Relaxed structures from a DFT study of an O vacancy near the interface of Al2O3 on 4H-SiC(0001)

They can include metastable forms and reference structures, such as a clean host or a free molecule. Learned potentials proposed many of the starting structures, and made any amorphous part.

A periodic cell (Al50C75H4O80Si75, charge +1, net moment 1 μB), relaxed in r2SCAN:
284
Lattice="11.0974 0 0 -0.4268 11.0892 0 0.2194 0.2714 24.2736" pbc="T T T"
C 8.169 0.814 0.118
C 10.333 3.117 0.208
C 7.319 3.774 0.195
C 4.285 4.472 0.181
C 6.476 6.692 0.202
C 0.448 8.254 0.208
C 5.569 9.657 0.198
C 0.05 0.132 0.322
C 5.173 1.549 0.321
C 3.446 7.559 0.348
C 8.657 8.946 0.294
C 2.585 10.519 0.334
C 2.212 2.373 0.384
C 1.291 5.285 0.372
C 9.461 6.017 0.415
Si 6.478 0.291 0.815
Si 8.609 2.548 0.78
Si 5.614 3.302 0.845
Si 4.746 6.218 0.789
Si 6.874 8.431 0.804
Si 0.457 1.881 0.899
Si 7.727 5.481 0.889
Si 1.711 7.049 0.889
Si 0.87 9.948 0.915
Si 8.991 10.716 0.876
Si 3.493 1.117 1.002
Si 2.636 4.094 1
Si 10.706 4.776 1.05
Si 9.903 7.73 0.999
Si 3.925 9.251 0.959
C 6.468 0.326 2.731
C 8.602 2.549 2.716
C 5.607 3.299 2.749
C 4.74 6.253 2.719
C 6.901 8.464 2.721
C 3.474 1.096 2.84
C 0.492 1.839 2.787
C 2.617 4.061 2.846
C 7.732 5.501 2.777
C 1.751 7.004 2.786
C 9.884 7.735 2.845
C 3.892 9.244 2.816
C 0.913 9.955 2.793
C 9.021 10.697 2.766
C 10.719 4.773 2.878
Si 1.756 0.593 3.43
Si 9.868 1.334 3.401
Si 6.895 2.057 3.367
Si 3.915 2.825 3.441
Si 8.996 4.262 3.428
Si 6.022 5.023 3.394
Si 3.049 5.789 3.425
Si 8.158 7.23 3.41
Si 5.186 7.976 3.378
Si 2.188 8.724 3.433
Si 10.296 9.47 3.43
Si 7.313 10.189 3.387
Si 4.346 10.948 3.434
Si 0.911 3.544 3.466
Si 0.061 6.506 3.469
C 1.761 0.581 5.313
C 9.871 1.326 5.298
C 6.886 2.055 5.276
C 3.905 2.807 5.321
C 0.914 3.537 5.338
C 9.008 4.269 5.314
C 6.025 5.021 5.29
C 3.046 5.769 5.314
C 0.059 6.496 5.34
C 8.16 7.233 5.301
C 5.18 7.972 5.281
C 2.189 8.713 5.318
C 10.299 9.462 5.312
C 7.311 10.185 5.284
C 4.33 10.936 5.313
Si 6.464 0.33 5.921
Si 3.472 1.076 5.932
Si 0.481 1.809 5.941
Si 8.582 2.547 5.93
Si 5.617 3.295 5.924
Si 2.623 4.038 5.944
Si 10.72 4.766 5.949
Si 7.732 5.508 5.929
Si 4.755 6.253 5.932
Si 9.868 7.732 5.936
Si 6.881 8.464 5.926
Si 3.903 9.204 5.932
Si 0.91 9.943 5.94
Si 9.013 10.688 5.925
Si 1.766 6.988 5.955
C 6.454 0.32 7.805
C 3.471 1.068 7.811
C 0.485 1.799 7.82
C 8.578 2.542 7.818
C 5.618 3.292 7.811
C 2.622 4.025 7.827
C 10.721 4.758 7.828
C 7.74 5.508 7.812
C 4.755 6.245 7.819
C 1.764 6.972 7.835
C 9.869 7.728 7.811
C 6.877 8.458 7.813
C 3.898 9.197 7.823
C 0.914 9.929 7.82
C 9.012 10.681 7.808
Si 8.148 0.811 8.441
Si 5.184 1.562 8.427
Si 2.196 2.296 8.446
Si 10.289 3.023 8.439
Si 4.335 4.517 8.445
Si 8.582 8.953 8.444
Si 10.728 11.156 8.438
Si 7.318 3.798 8.461
Si 1.332 5.244 8.462
Si 9.444 6.006 8.451
Si 6.464 6.73 8.462
Si 3.472 7.471 8.459
Si 0.478 8.201 8.455
Si 5.604 9.686 8.465
Si 2.618 10.434 8.45
C 8.128 0.797 10.338
C 5.182 1.566 10.298
C 10.277 3.001 10.318
C 4.334 4.503 10.341
C 9.459 6.013 10.325
C 6.468 6.719 10.348
C 0.485 8.184 10.35
C 8.576 8.951 10.32
C 10.732 11.135 10.322
C 2.202 2.292 10.353
C 7.327 3.808 10.381
C 1.328 5.217 10.367
C 3.461 7.46 10.356
C 5.593 9.677 10.377
C 2.618 10.437 10.351
Si 3.491 1.074 10.946
Si 0.479 1.779 10.906
Si 8.566 2.515 10.897
Si 5.624 3.279 10.928
Si 2.628 4.013 10.937
Si 0.916 9.906 10.949
Si 9.004 10.666 10.906
Si 6.416 0.318 10.979
Si 10.69 4.736 10.953
Si 7.785 5.553 11.039
Si 4.766 6.234 10.954
Si 1.753 6.934 10.955
Si 9.86 7.734 10.958
Si 6.877 8.437 11.006
Si 3.885 9.182 10.956
H 0.506 1.734 12.383
H 4.728 6.202 12.447
O 10.566 4.643 12.537
O 9.081 10.725 12.545
O 6.211 0.402 12.625
O 3.628 1.146 12.626
O 8.457 2.436 12.565
O 5.607 3.175 12.602
O 2.774 4 12.617
O 1.826 6.877 12.616
O 9.744 7.894 12.613
O 6.908 8.297 12.606
O 3.769 9.272 12.613
O 0.918 9.729 12.598
O 7.984 5.707 12.673
Al 4.012 2.859 13.54
Al 4.269 10.854 13.488
Al 8.099 7.407 13.552
Al 2.043 8.475 13.627
Al 6.895 2.284 13.716
Al 9.337 4.048 13.65
Al 10.14 9.422 13.667
Al 9.569 1.02 13.766
Al 2.561 5.377 13.904
O 10.322 2.589 14.176
O 10.466 11.086 14.436
O 7.968 0.989 14.614
O 5.103 1.854 14.62
O 7.709 3.716 14.577
O 8.685 8.886 14.614
O 2.74 10.108 14.61
O 3.933 4.324 14.71
O 2.913 7.037 14.686
O 0.481 8.731 14.703
Al 1.099 10.991 14.82
O 2.037 1.616 14.881
O 1.266 4.5 14.934
O 9.725 5.188 15.04
Al 0.72 2.744 15.065
O 5.176 10.419 15.144
O 7.61 6.792 15.249
Al 7.918 5.087 15.7
Al 6.705 11.144 15.797
Al 0.116 5.441 15.915
Al 3.844 9.543 16.037
Al 4.736 1.29 16.243
Al 8.139 8.346 16.206
Al 4.439 4.299 16.384
Al 2.846 7.079 16.43
Al 0.372 8.566 16.487
O 0.956 6.837 16.552
O 0.62 10.573 16.588
O 11.009 2.302 16.671
O 6.21 4.33 16.747
O 4.535 7.955 16.815
O 2.3 8.782 16.806
O 6.39 1.339 16.899
O 7.378 9.976 16.929
O 4.025 2.683 17.129
O 9.721 8.447 17.096
O 3.51 11.013 17.064
O 3.252 5.446 17.192
O 8.831 4.974 17.318
Al 0.278 0.823 17.534
O 0.312 4.642 17.56
Al 6.851 2.912 17.683
Al 10.029 3.493 17.734
O 7.294 7.423 17.736
Al 1.956 10.308 17.839
O 8.527 2.542 18.061
Al 5.625 7.751 18.191
Al 1.879 5.016 18.283
O 1.878 0.908 18.418
Al 8.584 6.37 18.353
O 9.687 11.192 18.543
Al 3.252 2.01 18.572
O 0.572 9.016 18.624
Al 7.149 10.278 18.713
Al 9.892 8.982 18.872
O 5.592 9.42 18.94
O 2.336 3.458 19.141
O 2.838 9.592 19.239
O 10.584 2.646 19.3
O 6.123 3.442 19.345
Al 9.158 1.422 19.399
O 9.802 7.168 19.353
O 4.56 1.1 19.521
O 1.738 6.315 19.48
O 5.213 6.496 19.528
Al 1.795 8.127 19.532
O 7.356 0.781 19.561
O 8.295 9.338 19.66
Al 4.308 10.397 19.662
O 8.027 5.525 19.789
Al 6.362 5.118 19.958
Al 0.974 2.894 20.151
Al 5.914 2.033 20.45
Al 9.418 6.313 20.908
O 2.716 7.859 21.046
O 1.506 1.416 21.053
Al 4.274 6.942 21.095
O 10.412 9.655 21.095
O 9.587 1.052 21.2
O 0.715 4.282 21.175
Al 1.574 5.935 21.402
O 4.349 10.124 21.407
Al 11.175 0.299 21.533
Al 8.538 9.223 21.455
O 4.432 2.557 21.604
O 3.436 5.437 21.589
O -0.003 6.993 21.625
O 8.277 7.427 21.714
O 7.217 2.341 21.775
O 6.419 5.129 21.792
O 5.652 7.839 21.794
O 9.279 4.749 21.995
O 7.179 10.32 21.967
Al 2.971 1.501 22.142
Al 2.808 9.378 22.192
Al 8.214 0.91 22.387
Al 7.678 3.97 22.5
Al 6.848 6.789 22.539
Al 5.634 9.538 22.52
Al 3.982 4.079 22.631
Al -0.053 8.593 22.565
Al 10.885 4.276 22.731
O 2.759 11.043 23.075
O 0.413 0.444 23.176
O 2.603 2.885 23.178
O 1.218 5.383 23.207
O 3.643 8.216 23.22
O 9.338 9.202 23.15
H 5.365 1.802 23.501
H 9.724 6.334 23.6

A periodic cell (Al50C75H4O80Si75, charge +2), relaxed in r2SCAN:
284
Lattice="11.0974 0 0 -0.4268 11.0892 0 0.2194 0.2714 24.2736" pbc="T T T"
C 8.167 0.81 0.114
C 10.321 3.106 0.221
C 7.309 3.764 0.2
C 4.274 4.46 0.185
C 6.473 6.68 0.206
C 0.448 8.236 0.185
C 5.572 9.646 0.176
C 0.038 0.135 0.336
C 5.166 1.534 0.304
C 8.638 8.931 0.329
C 2.564 10.484 0.302
C 2.198 2.358 0.38
C 1.279 5.265 0.374
C 9.452 6.007 0.42
C 3.445 7.521 0.357
Si 6.476 0.287 0.81
Si 8.599 2.54 0.792
Si 5.604 3.288 0.847
Si 4.747 6.194 0.804
Si 6.864 8.412 0.826
Si 0.446 1.875 0.921
Si 7.718 5.468 0.899
Si 1.706 7.023 0.902
Si 3.93 9.223 0.941
Si 0.848 9.937 0.905
Si 8.981 10.712 0.885
Si 3.484 1.101 0.975
Si 2.627 4.077 1.006
Si 9.889 7.715 1.024
Si 10.697 4.762 1.061
C 6.462 0.314 2.722
C 8.594 2.539 2.72
C 5.598 3.285 2.747
C 4.736 6.239 2.723
C 6.89 8.453 2.728
C 3.464 1.075 2.816
C 0.485 1.833 2.798
C 2.609 4.048 2.846
C 7.726 5.489 2.782
C 1.741 6.99 2.788
C 3.884 9.23 2.794
C 0.904 9.942 2.78
C 9.013 10.688 2.769
C 10.711 4.762 2.885
C 9.882 7.723 2.855
Si 1.749 0.582 3.427
Si 9.861 1.325 3.409
Si 6.888 2.045 3.37
Si 3.907 2.81 3.436
Si 8.989 4.252 3.436
Si 6.016 5.008 3.401
Si 3.044 5.775 3.429
Si 8.149 7.217 3.419
Si 5.179 7.962 3.383
Si 2.179 8.713 3.429
Si 10.289 9.462 3.436
Si 7.306 10.18 3.392
Si 4.34 10.936 3.425
Si 0.905 3.536 3.477
Si 0.056 6.491 3.481
C 1.758 0.571 5.306
C 9.866 1.318 5.3
C 6.88 2.045 5.274
C 3.899 2.794 5.314
C 0.91 3.529 5.342
C 9.004 4.261 5.318
C 6.02 5.01 5.292
C 3.042 5.759 5.314
C 0.055 6.487 5.345
C 8.156 7.225 5.304
C 5.173 7.963 5.28
C 2.186 8.704 5.311
C 10.296 9.454 5.312
C 7.306 10.177 5.284
C 4.325 10.925 5.303
Si 6.458 0.321 5.921
Si 3.468 1.065 5.93
Si 0.478 1.8 5.942
Si 8.577 2.538 5.934
Si 5.612 3.284 5.925
Si 2.619 4.028 5.946
Si 7.727 5.499 5.934
Si 4.75 6.243 5.934
Si 9.864 7.724 5.94
Si 6.876 8.456 5.929
Si 3.898 9.196 5.931
Si 0.908 9.935 5.94
Si 9.009 10.681 5.927
Si 10.716 4.757 5.955
Si 1.764 6.98 5.956
C 6.45 0.313 7.803
C 3.469 1.061 7.807
C 0.484 1.792 7.818
C 8.575 2.534 7.818
C 5.615 3.284 7.809
C 2.621 4.018 7.825
C 10.719 4.751 7.83
C 7.738 5.503 7.812
C 4.753 6.239 7.818
C 1.764 6.967 7.834
C 9.867 7.722 7.812
C 6.873 8.452 7.813
C 3.896 9.192 7.821
C 0.913 9.922 7.817
C 9.01 10.675 7.807
Si 8.145 0.804 8.441
Si 5.181 1.555 8.426
Si 2.195 2.29 8.445
Si 10.288 3.016 8.439
Si 4.333 4.511 8.444
Si 8.58 8.947 8.444
Si 2.617 10.429 8.449
Si 10.727 11.15 8.435
Si 7.317 3.792 8.461
Si 1.332 5.238 8.461
Si 9.443 6 8.452
Si 6.462 6.724 8.464
Si 3.471 7.466 8.459
Si 0.478 8.195 8.455
Si 5.602 9.68 8.466
C 8.128 0.792 10.337
C 5.182 1.562 10.297
C 10.278 2.997 10.317
C 4.334 4.5 10.338
C 9.46 6.009 10.323
C 6.468 6.715 10.35
C 0.489 8.181 10.35
C 8.576 8.947 10.319
C 2.619 10.435 10.348
C 10.732 11.132 10.316
C 2.202 2.288 10.352
C 7.329 3.805 10.378
C 1.33 5.214 10.364
C 3.462 7.457 10.356
C 5.592 9.672 10.379
Si 3.492 1.072 10.947
Si 0.48 1.774 10.904
Si 8.567 2.511 10.894
Si 5.626 3.277 10.922
Si 2.628 4.009 10.935
Si 10.693 4.733 10.949
Si 0.917 9.907 10.942
Si 9.005 10.662 10.902
Si 6.416 0.315 10.979
Si 7.787 5.549 11.038
Si 4.766 6.23 10.954
Si 1.755 6.929 10.954
Si 9.862 7.73 10.951
Si 6.878 8.433 11.006
Si 3.883 9.179 10.955
H 0.508 1.724 12.381
H 4.725 6.197 12.447
O 10.578 4.647 12.534
O 9.089 10.725 12.542
O 6.212 0.4 12.626
O 3.63 1.148 12.629
O 8.46 2.432 12.563
O 5.613 3.181 12.595
O 2.776 4.004 12.615
O 1.842 6.873 12.619
O 9.752 7.894 12.606
O 6.911 8.297 12.607
O 3.758 9.274 12.617
O 0.924 9.743 12.592
O 7.994 5.703 12.674
Al 4.022 2.879 13.532
Al 8.111 7.408 13.541
Al 4.272 10.864 13.485
Al 9.343 4.057 13.64
Al 2.072 8.489 13.608
Al 10.15 9.431 13.645
Al 6.9 2.289 13.711
Al 9.572 1.029 13.757
Al 2.567 5.401 13.889
O 10.328 2.598 14.166
O 10.467 11.09 14.438
O 7.974 0.995 14.614
O 5.114 1.879 14.617
O 7.714 3.72 14.57
O 8.706 8.882 14.604
O 2.744 10.118 14.624
O 3.937 4.349 14.7
O 2.932 7.066 14.689
O 0.501 8.736 14.677
Al 1.101 11.005 14.806
O 2.034 1.624 14.892
O 1.275 4.52 14.933
O 9.732 5.205 15.031
Al 0.725 2.766 15.052
O 7.604 6.802 15.248
O 5.175 10.448 15.161
Al 7.919 5.095 15.674
Al 6.719 11.157 15.804
Al 0.123 5.459 15.91
Al 3.845 9.569 16.049
Al 4.749 1.306 16.231
Al 8.147 8.344 16.184
Al 4.437 4.322 16.373
Al 2.861 7.097 16.43
Al 0.396 8.576 16.435
O 0.975 6.853 16.552
O 0.608 10.567 16.592
O 11.005 2.342 16.66
O 6.203 4.36 16.743
O 4.537 7.994 16.845
O 6.397 1.355 16.906
O 2.295 8.797 16.85
O 7.409 9.97 16.915
O 4.03 2.703 17.116
O 9.753 8.407 17.06
O 3.507 11.046 17.072
O 3.26 5.471 17.202
O 8.823 4.968 17.289
Al 0.232 0.836 17.495
O 0.311 4.68 17.575
Al 6.832 2.944 17.676
Al 10.025 3.518 17.721
O 7.304 7.433 17.755
Al 1.951 10.358 17.841
O 8.5 2.605 18.081
Al 5.638 7.792 18.214
Al 1.883 5.053 18.291
Al 8.532 6.308 18.345
O 1.845 0.949 18.399
Al 3.243 2.034 18.547
O 9.58 11.292 18.464
O 0.564 9.045 18.699
Al 7.275 10.31 18.704
Al 9.918 8.788 18.811
O 5.682 9.458 18.955
O 2.339 3.484 19.143
O 2.874 9.667 19.241
O 10.565 2.699 19.302
O 6.081 3.468 19.346
O 9.81 7.05 19.324
Al 9.146 1.488 19.39
O 4.556 1.133 19.52
O 1.792 6.36 19.524
Al 1.852 8.174 19.495
O 7.368 0.792 19.577
O 5.172 6.557 19.577
Al 4.38 10.446 19.621
O 8.432 9.337 19.664
O 7.968 5.505 19.794
Al 6.292 5.14 19.975
Al 0.971 2.886 20.121
Al 5.912 2.055 20.444
Al 9.376 6.247 20.895
O 1.511 1.406 21.031
O 2.67 8.052 21.081
O 9.619 1.061 21.184
O 0.701 4.25 21.183
Al 4.225 7.006 21.168
O 10.581 9.636 21.259
Al 1.521 5.884 21.415
O 4.483 10.195 21.408
Al 8.611 9.219 21.452
Al 11.191 0.319 21.567
O 4.419 2.581 21.607
O 3.388 5.494 21.619
O -0.05 6.933 21.637
O 8.276 7.42 21.684
O 7.217 2.35 21.77
O 6.385 5.144 21.81
O 5.655 7.886 21.821
O 7.288 10.345 21.941
O 9.256 4.719 21.994
Al 2.958 1.526 22.113
Al 3.084 9.403 22.227
Al 8.258 0.949 22.379
Al 7.646 3.973 22.51
Al 6.843 6.799 22.543
Al 5.793 9.591 22.495
Al 3.959 4.101 22.637
Al 10.863 4.236 22.741
Al 10.919 8.439 22.651
O 2.645 10.976 22.974
O 0.394 0.558 23.2
O 2.584 2.883 23.174
O 1.187 5.36 23.214
O 3.575 8.07 23.211
O 9.297 9.136 23.184
H 5.373 1.799 23.483
H 9.706 6.299 23.604

A periodic cell (Al50C75H4O80Si75, charge +2), relaxed in r2SCAN:
284
Lattice="11.0974 0 0 -0.4268 11.0892 0 0.2194 0.2714 24.2736" pbc="T T T"
C 8.176 0.836 0.106
C 10.34 3.144 0.217
C 7.323 3.791 0.193
C 4.292 4.488 0.164
C 6.49 6.723 0.167
C 3.467 7.62 0.217
C 0.438 8.281 0.162
C 5.604 9.693 0.216
C 2.563 10.525 0.206
C 0.037 0.175 0.342
C 5.182 1.567 0.302
C 1.295 5.327 0.348
C 8.644 8.956 0.325
C 2.204 2.397 0.371
C 9.465 6.041 0.397
Si 4.75 6.253 0.724
Si 6.49 0.315 0.82
Si 8.615 2.566 0.781
Si 5.616 3.318 0.842
Si 1.736 7.097 0.812
Si 6.872 8.457 0.825
Si 3.486 1.127 0.936
Si 0.458 1.911 0.922
Si 7.729 5.505 0.875
Si 3.922 9.289 0.884
Si 0.868 9.981 0.869
Si 8.986 10.739 0.881
Si 2.638 4.119 0.98
Si 10.714 4.805 1.043
Si 9.899 7.75 1.011
C 6.475 0.353 2.729
C 8.606 2.571 2.711
C 5.608 3.32 2.737
C 4.738 6.286 2.67
C 1.768 7.039 2.728
C 6.902 8.482 2.727
C 3.47 1.103 2.789
C 0.493 1.868 2.795
C 2.617 4.086 2.823
C 7.735 5.525 2.761
C 9.893 7.755 2.842
C 3.889 9.275 2.764
C 0.914 9.979 2.755
C 9.018 10.717 2.765
C 10.725 4.801 2.867
Si 1.759 0.613 3.41
Si 9.869 1.356 3.401
Si 6.898 2.08 3.365
Si 3.912 2.84 3.412
Si 9 4.287 3.418
Si 6.019 5.051 3.37
Si 3.054 5.818 3.392
Si 0.08 6.533 3.449
Si 8.159 7.25 3.41
Si 5.179 8.005 3.353
Si 2.196 8.754 3.4
Si 10.302 9.496 3.419
Si 7.312 10.211 3.389
Si 4.346 10.968 3.408
Si 0.915 3.571 3.461
C 1.765 0.6 5.295
C 9.871 1.347 5.294
C 6.887 2.078 5.27
C 3.903 2.823 5.297
C 0.917 3.56 5.329
C 9.011 4.292 5.305
C 6.023 5.046 5.272
C 3.049 5.793 5.288
C 0.071 6.521 5.323
C 8.165 7.255 5.297
C 5.177 7.996 5.263
C 2.193 8.736 5.294
C 10.305 9.485 5.301
C 7.312 10.207 5.283
C 4.331 10.957 5.293
Si 6.463 0.351 5.914
Si 3.475 1.094 5.919
Si 0.485 1.829 5.928
Si 8.584 2.569 5.924
Si 5.615 3.317 5.909
Si 2.627 4.061 5.927
Si 10.726 4.79 5.938
Si 7.732 5.53 5.92
Si 4.754 6.278 5.918
Si 1.775 7.013 5.941
Si 9.875 7.754 5.926
Si 6.88 8.486 5.919
Si 3.904 9.227 5.918
Si 0.916 9.963 5.928
Si 9.016 10.709 5.92
C 6.454 0.339 7.802
C 3.473 1.087 7.801
C 0.489 1.817 7.808
C 8.579 2.56 7.813
C 5.617 3.312 7.8
C 2.626 4.049 7.813
C 10.725 4.779 7.819
C 7.741 5.527 7.803
C 4.755 6.268 7.811
C 1.771 6.996 7.828
C 9.874 7.747 7.805
C 6.876 8.479 7.812
C 3.9 9.22 7.817
C 0.918 9.948 7.811
C 9.016 10.699 7.804
Si 8.149 0.827 8.436
Si 5.184 1.581 8.421
Si 2.199 2.318 8.431
Si 10.294 3.042 8.427
Si 4.337 4.539 8.436
Si 9.446 6.024 8.442
Si 8.585 8.97 8.438
Si 2.62 10.453 8.447
Si 10.733 11.174 8.43
Si 7.318 3.816 8.45
Si 1.337 5.266 8.453
Si 6.465 6.75 8.454
Si 3.477 7.497 8.459
Si 0.484 8.222 8.451
Si 5.603 9.707 8.468
C 8.13 0.808 10.339
C 5.18 1.582 10.3
C 2.202 2.315 10.336
C 10.281 3.016 10.307
C 4.337 4.523 10.338
C 9.461 6.026 10.318
C 6.471 6.736 10.343
C 8.58 8.966 10.32
C 10.736 11.153 10.318
C 7.327 3.821 10.374
C 1.332 5.239 10.363
C 3.468 7.49 10.367
C 0.491 8.203 10.353
C 5.592 9.698 10.397
C 2.617 10.457 10.354
Si 3.481 1.096 10.935
Si 0.485 1.798 10.896
Si 8.571 2.528 10.88
Si 5.625 3.295 10.923
Si 2.629 4.032 10.927
Si 10.693 4.75 10.944
Si 9.866 7.745 10.949
Si 9.012 10.68 10.9
Si 6.416 0.34 10.988
Si 7.785 5.564 11.026
Si 4.77 6.254 10.953
Si 1.762 6.953 10.957
Si 6.881 8.451 11.006
Si 3.882 9.215 10.987
Si 0.917 9.925 10.957
H 0.527 1.748 12.374
H 4.736 6.217 12.448
O 10.563 4.64 12.529
O 9.111 10.726 12.548
O 3.589 1.181 12.618
O 8.458 2.437 12.551
O 5.613 3.171 12.607
O 2.778 4.015 12.61
O 1.86 6.895 12.625
O 9.754 7.891 12.611
O 6.916 8.303 12.608
O 0.916 9.749 12.615
O 6.215 0.456 12.651
O 7.98 5.702 12.667
O 3.742 9.34 12.659
Al 4.026 2.877 13.517
Al 8.101 7.387 13.534
Al 9.325 4.017 13.618
Al 2.103 8.493 13.628
Al 4.241 10.971 13.562
Al 6.909 2.229 13.66
Al 10.134 9.418 13.65
Al 9.571 0.989 13.791
Al 2.561 5.387 13.902
O 10.321 2.563 14.149
O 10.415 11.039 14.526
O 7.963 0.961 14.624
O 4.992 1.742 14.606
O 7.688 3.673 14.559
O 8.691 8.854 14.611
O 3.929 4.312 14.703
O 2.873 7.04 14.743
O 0.526 8.785 14.719
O 2.745 10.097 14.736
O 1.266 4.473 14.915
Al 1.05 10.879 14.901
O 1.954 1.504 15.018
Al 0.709 2.717 15.046
O 9.705 5.165 15.011
O 7.593 6.771 15.245
O 5.123 10.485 15.308
Al 7.894 5.052 15.654
Al 0.102 5.409 15.878
Al 6.719 11.166 15.857
Al 8.111 8.318 16.179
Al 3.792 9.527 16.179
Al 4.723 1.161 16.271
Al 4.407 4.247 16.379
Al 2.821 7.053 16.499
Al 0.395 8.543 16.472
O 10.956 2.318 16.643
O 0.901 6.823 16.555
O 6.171 4.316 16.749
O 0.588 10.458 16.721
O 4.517 7.914 16.802
O 6.376 1.345 16.919
O 2.276 8.732 17.043
O 7.417 9.977 16.971
O 3.994 2.614 17.084
O 9.712 8.44 17.084
O 3.218 5.4 17.203
O 8.795 4.936 17.273
O 3.547 10.91 17.35
Al 0.356 0.874 17.452
O 0.289 4.615 17.519
Al 6.811 2.914 17.692
Al 9.993 3.487 17.714
O 7.297 7.435 17.737
O 8.489 2.545 18.067
Al 5.598 7.705 18.169
Al 1.861 10.16 18.201
Al 1.856 4.92 18.268
Al 8.565 6.326 18.286
O 1.84 0.901 18.437
Al 3.242 1.973 18.546
Al 9.808 9.48 18.546
O 9.708 11.267 18.454
O 0.417 8.978 18.819
Al 7.08 10.22 18.755
O 5.523 9.376 18.912
O 2.322 3.405 19.126
O 10.543 2.672 19.301
O 9.952 6.779 19.305
Al 9.116 1.447 19.391
O 6.106 3.43 19.358
O 7.37 0.723 19.548
O 4.592 1.207 19.5
O 1.603 6.111 19.536
O 5.17 6.454 19.472
O 8.392 9.337 19.615
Al 4.304 10.519 19.579
O 7.93 5.531 19.721
Al 0.457 7.436 19.681
O 2.659 9.975 19.833
Al 6.287 5.092 19.953
Al 0.949 2.884 20.142
Al 5.87 2.051 20.494
Al 9.255 6.119 20.851
O 1.466 1.418 21.039
Al 4.241 6.919 21.014
O 2.651 7.728 21.132
O 9.565 1.017 21.161
O 0.749 4.237 21.219
O 10.521 9.688 21.261
O 4.597 10.247 21.335
Al 1.718 5.894 21.438
Al 8.575 9.203 21.443
O 0.065 7.092 21.465
Al 11.162 0.351 21.582
O 4.428 2.53 21.635
O 3.511 5.362 21.552
O 8.299 7.385 21.633
O 5.644 7.785 21.725
Al 3.012 9.431 21.726
O 7.211 2.311 21.768
O 6.446 5.102 21.779
O 9.279 4.684 21.969
O 7.227 10.256 21.971
Al 2.926 1.494 22.112
Al 8.2 0.864 22.381
Al 7.66 3.926 22.516
Al 6.842 6.779 22.506
Al 4.005 4.037 22.646
Al 10.929 8.528 22.642
Al 5.626 9.487 22.563
Al 10.913 4.242 22.736
O 2.626 10.943 22.881
O 0.359 0.603 23.206
O 2.578 2.887 23.159
O 1.19 5.455 23.18
O 3.806 8.557 23.151
O 9.275 9.106 23.176
H 5.405 1.805 23.483
H 9.718 6.34 23.578
